Relaxed surfaces of BaEuN2 (C2/m)

Miller indices refer to the conventional cell with roughly a = 14.0 Å, b = 3.8 Å, c = 6.9 Å, beta = 101.2°. A slab's termination, or an adsorbate's site, needn't be the most stable one. Unless it was free, the lattice is the bulk crystal's, which may come from another functional.

A (31-1) slab (8 Ba, 8 Eu and 16 N atoms, net moment 52 μB), relaxed in r2SCAN+rVV10:
32
Lattice="7.7106 0 0 3.9578 8.0528 0 0 0 24.5458" pbc="T T F"
Eu 7.61 0.671 7.876
N 9.275 5.834 8.017
N 10.137 6.708 8.02
Ba 3.849 0.287 8.056
Ba 3.79 3.963 8.125
N 1.679 2.225 8.352
N 5.962 2.217 8.368
Eu 7.769 3.928 8.459
N 4.325 0.383 10.732
Eu 5.767 2.286 10.698
N 7.397 7.525 10.705
N 7.531 4.033 10.825
Ba 9.729 5.93 10.924
Ba 1.981 2.01 10.991
N 4.124 3.982 10.99
Eu 5.902 5.703 11.105
Eu 3.939 4.122 13.441
Ba 7.822 3.895 13.622
N 5.717 5.844 13.556
Ba 7.86 7.816 13.555
N 10.02 5.792 13.721
N 1.558 1.39 13.814
N 2.444 2.301 13.84
Eu 4.074 7.539 13.848
Eu 9.782 5.898 16.087
N 3.879 7.608 16.178
N 8.162 7.601 16.194
Ba 6.051 5.863 16.421
Ba 2.034 1.486 16.49
N 7.415 3.118 16.526
N 8.276 3.992 16.528
Eu 5.984 1.102 16.669

A (001) slab (4 Ba, 4 Eu and 8 N atoms, net moment 25.2 μB), relaxed in r2SCAN+rVV10:
16
Lattice="3.7537 0 0 1.8768 6.8723 0 0 0 27.443" pbc="T T F"
Eu 1.877 2.279 8.005
N 3.754 3.412 8.786
Ba 1.877 5.432 9.542
N 1.877 0.806 9.787
N 1.877 0.214 10.9
Ba 3.754 2.408 11.272
N 1.877 4.369 12.315
Eu 3.754 5.708 12.859
Eu 1.877 3.434 14.584
N 3.754 4.773 15.128
Ba 1.877 6.735 16.171
N 1.877 2.057 16.543
N 1.877 1.464 17.656
Ba 3.754 3.711 17.901
N 1.877 5.731 18.657
Eu 3.754 6.864 19.438

A (100) slab (4 Ba, 4 Eu and 8 N atoms, net moment 28.5 μB), relaxed in r2SCAN+rVV10 with the first 6 atoms held:
16
Lattice="3.7537 0 0 0 6.7352 0 0 0 27.9534" pbc="T T F"
N 1.877 3.565 11.578
N 0 6.431 11.73
Eu 1.877 5.605 12.953
Ba 0 2.161 13.279
N 1.877 0.539 14.674
N 1.877 1.563 15.408
N 0 1.761 7.901
N 0 2.755 8.488
Ba 1.877 1.08 10.145
Eu 0 4.4 10.384
Ba 0 6.676 16.674
Eu 1.877 3.271 17.032
N 0 2.384 18.42
N 1.877 5.39 18.592
Eu 0 4.431 19.675
Ba 1.877 1.062 19.814

A (101) slab (8 Ba, 8 Eu and 16 N atoms, net moment 50.3 μB), relaxed in r2SCAN+rVV10:
32
Lattice="3.7537 0 0 0 16.2936 0 0 0 25.4599" pbc="T T F"
N 0 11.915 7.855
Ba 1.877 14.041 8.322
Eu 1.877 6.208 8.406
Ba 1.877 9.714 8.571
Eu 1.877 1.209 8.73
N 0 7.622 8.661
N 0 16.037 8.801
N 0 11.895 9.09
N 1.877 5.619 10.635
N 1.877 1.316 11.094
Eu 0 16.111 11.225
Ba 0 3.502 11.326
Ba 0 7.666 11.339
N 1.877 9.922 11.49
Eu 0 11.373 11.501
N 1.877 5.531 11.897
N 0 15.712 13.563
Eu 1.877 9.87 13.959
N 0 11.321 13.97
Ba 1.877 1.447 14.134
Ba 1.877 13.576 14.121
Eu 1.877 5.132 14.235
N 0 3.634 14.366
N 0 15.624 14.825
N 1.877 9.348 16.37
Eu 0 3.74 16.73
N 1.877 5.206 16.659
N 1.877 13.621 16.799
Ba 0 11.529 16.889
Ba 0 7.202 17.138
Eu 0 15.035 17.054
N 1.877 9.327 17.605

A (203) slab (12 Ba, 12 Eu and 24 N atoms, net moment 75.5 μB), relaxed in r2SCAN+rVV10:
48
Lattice="3.7537 0 0 1.8768 22.7426 0 0 0 27.5914" pbc="T T F"
Eu 1.877 18.703 8.023
N 1.877 1.652 8.124
N 3.754 20.042 8.445
Ba 1.877 22.141 8.607
Ba 3.754 3.702 8.824
N 1.877 1.496 9.351
N 1.877 5.614 9.569
Eu 3.754 7.071 9.688
Eu 3.754 12.03 9.932
N 1.877 17.785 10.144
N 1.877 13.367 10.362
Ba 3.754 15.525 10.509
Ba 3.754 19.74 11.115
N 1.877 17.509 11.375
N 1.877 21.969 11.477
Eu 1.877 0.676 11.676
Eu 1.877 5.358 11.983
N 3.754 6.859 12.043
N 3.754 11.165 12.079
Ba 1.877 8.996 12.529
Ba 1.877 13.123 13.014
N 3.754 10.939 13.321
N 3.754 15.293 13.503
Eu 1.877 16.723 13.642
Eu 1.877 21.664 13.949
N 1.877 0.351 14.089
N 1.877 4.706 14.271
Ba 3.754 2.521 14.577
Ba 3.754 6.648 15.062
N 1.877 4.479 15.513
N 1.877 8.786 15.549
Eu 3.754 10.286 15.609
Eu 3.754 14.968 15.915
N 1.877 16.417 16.114
N 1.877 20.878 16.216
Ba 3.754 18.647 16.476
Ba 1.877 0.119 17.083
N 3.754 2.277 17.229
N 1.877 20.602 17.447
Eu 1.877 3.614 17.659
Eu 1.877 8.573 17.903
N 3.754 10.03 18.022
N 3.754 14.148 18.241
Ba 1.877 11.942 18.767
Ba 1.877 16.245 18.985
N 3.754 18.345 19.146
N 3.754 13.992 19.467
Eu 1.877 19.684 19.569

A (201) slab (6 Ba, 6 Eu and 12 N atoms, net moment 37.8 μB), relaxed in r2SCAN+rVV10:
24
Lattice="3.7537 0 0 1.8768 10.4016 0 0 0 27.3349" pbc="T T F"
Eu 1.877 7.739 7.926
N 3.754 6.371 8.397
Ba 1.877 4.296 8.488
N 3.754 2.156 8.647
N 3.754 2.501 9.84
Ba 1.877 0.304 9.909
N 1.877 8.555 10.147
Eu 3.754 7.127 10.701
Eu 3.754 2.666 12.276
N 1.877 1.231 12.652
N 3.754 7.356 13.048
Ba 1.877 9.459 13.097
Ba 1.877 5.516 14.238
N 3.754 7.619 14.287
N 3.754 3.342 14.683
Eu 1.877 1.907 15.059
Eu 3.754 7.848 16.634
N 1.877 6.42 17.187
Ba 3.754 4.269 17.426
N 1.877 2.072 17.495
N 1.877 2.417 18.688
Ba 3.754 0.277 18.847
N 3.754 8.604 18.938
Eu 1.877 7.235 19.409

A (510) slab (10 Ba, 10 Eu and 20 N atoms, net moment 68 μB), relaxed in r2SCAN+rVV10:
40
Lattice="6.7352 0 0 -1.1583 11.5737 0 0 0 25.8094" pbc="T T F"
N 1.874 6.746 8.055
Eu 4.298 11.494 8.138
Ba 3.869 4.45 8.313
N 4.983 2.149 8.493
N 2.764 7.219 8.673
Eu 0.44 2.588 8.767
Ba 1.013 9.707 8.958
N 0.755 0.349 9.208
N 1.876 3.873 10.118
N 3.395 10.478 10.078
Eu 4.322 8.298 10.274
Ba 3.338 1.477 10.514
N 2.823 4.351 10.85
Ba 1.07 6.496 11.024
N -0.292 9.06 11.282
Eu 5.543 11.311 11.312
Eu 4.364 5.225 12.392
N 3.507 7.459 12.358
N 1.691 0.685 12.599
Ba 2.08 9.962 12.746
Ba 1.181 3.454 13.064
N 2.727 1.158 13.21
Eu 5.631 8.191 13.418
N -0.247 5.957 13.451
Eu 4.453 2.105 14.497
N 3.552 4.356 14.527
Ba 2.19 6.92 14.785
N 0.437 9.065 14.96
Ba 1.081 0.365 15.295
Eu 5.673 5.118 15.535
N -0.135 2.938 15.731
N 1.385 9.543 15.692
N 3.664 1.493 16.601
Ba 2.247 3.709 16.851
Eu 2.821 10.828 17.042
N 0.497 6.197 17.136
N 5.013 11.267 17.317
Ba -0.609 8.966 17.497
Eu 5.698 1.922 17.671
N 1.387 6.67 17.754

A (60-1) slab (10 Ba, 10 Eu and 20 N atoms, net moment 68.2 μB), relaxed in r2SCAN+rVV10:
40
Lattice="3.7537 0 0 1.8768 20.216 0 0 0 26.8685" pbc="T T F"
Eu 1.877 18.971 8.101
N 1.877 9.079 8.41
N 1.877 10.179 8.744
Ba 3.754 15.585 8.796
N 3.754 0.616 9.318
N 3.754 18.123 9.299
Ba 3.754 3.169 9.505
Eu 1.877 12.333 10.028
Eu 1.877 0.24 10.583
N 1.877 14.774 10.57
Ba 3.754 9.04 10.908
N 1.877 2.472 11.212
N 3.754 11.85 11.363
N 1.877 3.752 11.516
Ba 1.877 17.528 11.518
Eu 3.754 14.328 12.126
Eu 1.877 5.85 12.51
N 1.877 8.336 12.815
N 3.754 16.434 13.211
Ba 3.754 2.71 13.323
Ba 1.877 11.16 13.546
N 3.754 17.652 13.657
N 3.754 5.535 14.053
Eu 3.754 8.02 14.359
Eu 3.754 19.758 14.742
N 3.754 10.119 15.353
Ba 1.877 16.558 15.35
N 1.877 2.02 15.506
N 3.754 11.398 15.657
Ba 1.877 4.83 15.96
Eu 3.754 13.63 16.285
N 1.877 19.312 16.299
Eu 3.754 1.537 16.841
Ba 1.877 10.702 17.363
N 1.877 13.254 17.55
N 3.754 15.963 17.57
N 3.754 3.691 18.125
Ba 3.754 18.501 18.073
N 3.754 4.791 18.459
Eu 1.877 15.115 18.767

A (601) slab (12 Ba, 12 Eu and 24 N atoms, net moment 82.3 μB), relaxed in r2SCAN+rVV10 with the first 20 atoms held:
48
Lattice="3.7537 0 0 1.8768 22.4122 0 0 0 29.9405" pbc="T T F"
N 3.754 3.036 12.981
N 3.754 13.277 12.98
Eu 3.754 7.927 13.09
Ba 1.877 20.91 13.168
Ba 1.877 11.308 13.819
Eu 1.877 1.879 13.898
N 1.877 6.77 14.006
N 3.754 18.942 14.007
N 3.754 9.456 15.017
N 3.754 19.697 15.016
Eu 3.754 14.347 15.125
Ba 3.754 4.918 15.204
Eu 1.877 8.299 15.933
Ba 1.877 17.728 15.855
N 1.877 2.95 16.043
N 1.877 13.191 16.042
N 1.877 3.705 17.052
N 3.754 15.876 17.053
Ba 3.754 11.338 17.24
Eu 3.754 20.768 17.161
N 1.877 22.183 7.846
N 3.754 0.501 8.734
Eu 1.877 17.285 9.129
Ba 3.754 20.703 9.803
N 3.754 6.132 9.942
N 3.754 16.242 10.104
N 3.754 6.913 10.797
N 1.877 18.97 10.846
Eu 3.754 1.471 11.047
Ba 1.877 14.338 11.02
N 1.877 0.266 11.828
Ba 1.877 4.83 11.884
Eu 3.754 17.802 11.94
N 3.754 12.489 12.006
Ba 3.754 1.768 17.787
Eu 1.877 14.655 17.902
N 1.877 9.395 18.102
N 1.877 19.489 18.227
Eu 1.877 4.868 19.092
N 1.877 10.182 19.075
Ba 3.754 17.812 19.149
N 3.754 22.352 19.216
Ba 3.754 8.32 20.036
Eu 1.877 21.145 20.007
N 3.754 3.616 20.204
N 1.877 6.39 20.951
Ba 1.877 1.987 21.132
Eu 3.754 5.354 21.931

A (11-1) slab (8 Ba, 8 Eu and 16 N atoms, net moment 53.9 μB), relaxed in r2SCAN+rVV10 with the first 12 atoms held:
32
Lattice="7.124 0 0 2.084 7.4236 0 0 0 28.2205" pbc="T T F"
Eu 3.662 2.895 12.048
Ba 4.381 6.629 12.136
N 4.637 0.771 12.814
N 5.453 4.09 13.079
Eu 6.429 1.966 13.844
Ba 7.794 5.656 13.756
N 0.67 0.068 14.377
N 3.285 6.413 14.754
Eu 4.65 4.516 15.287
Ba 3.286 0.826 15.374
N 5.626 2.391 16.052
N 6.442 5.711 16.317
N 8.119 3.966 7.626
N 1.471 2.95 7.931
Eu 3.037 1.171 8.68
Ba 3.487 4.987 8.939
N 5.608 6.597 9.782
N 4.426 2.543 9.873
Ba 6.744 4.072 10.285
Eu 5.47 0.335 10.635
N 1.74 5.83 11.031
N 2.281 4.748 11.418
Eu 7.483 3.581 17.015
Ba 8.826 7.239 16.962
N 1.693 1.716 17.694
N 2.251 0.632 18.08
Eu 5.646 6.138 18.499
Ba 4.38 2.418 18.651
N 6.783 3.944 19.222
N 7.608 7.353 19.37
Ba 0.469 1.517 20.13
Eu 8.134 5.376 20.407

A (51-2) slab (12 Ba, 12 Eu and 24 N atoms, net moment 76 μB), relaxed in r2SCAN+rVV10:
48
Lattice="8.9728 0 0 -2.6159 9.7407 0 0 0 27.127" pbc="T T F"
Ba 0.333 8.441 7.988
N -1.553 6.416 8.507
N -0.408 5.976 8.704
N 2.599 7.5 8.708
Eu 4.976 7.007 8.79
Eu 2.021 5.358 8.879
Ba 6.778 3.766 9.392
N 4.309 4.84 9.361
Ba 3.559 2.173 9.885
N -0.789 9.617 10.39
N 6.149 1.293 10.501
Eu 8.463 0.473 10.646
N 0.414 9.22 10.57
Eu 2.764 8.765 10.689
N 5.1 8.001 10.971
Ba -1.26 6.983 11.407
Ba 4.276 5.385 11.978
N 6.977 4.379 12.293
N 2.619 3.029 12.377
N 3.83 2.649 12.518
Eu 6.174 2.155 12.633
Eu 0.306 3.601 12.571
N 8.527 1.37 12.876
Ba 2.225 0.368 13.242
Ba 5.101 8.515 13.885
N -1.2 7.513 14.25
Eu 1.153 6.727 14.494
Eu 7.021 5.282 14.556
N 3.497 6.234 14.609
N 0.35 4.503 14.834
N 4.708 5.854 14.75
Ba 3.051 3.498 15.149
Ba -0.386 1.9 15.72
N 2.227 0.881 16.156
Eu 4.563 0.117 16.438
Eu -1.136 8.41 16.481
N 1.178 7.589 16.626
N 4.297 9.403 16.557
N 5.5 9.007 16.737
Ba 3.767 6.709 17.242
Ba 0.549 5.117 17.735
N 3.018 4.043 17.766
Eu 5.305 3.525 18.248
Eu 2.351 1.876 18.337
N 4.728 1.383 18.419
N 7.735 2.907 18.423
N -0.093 2.467 18.619
Ba 6.994 0.442 19.139
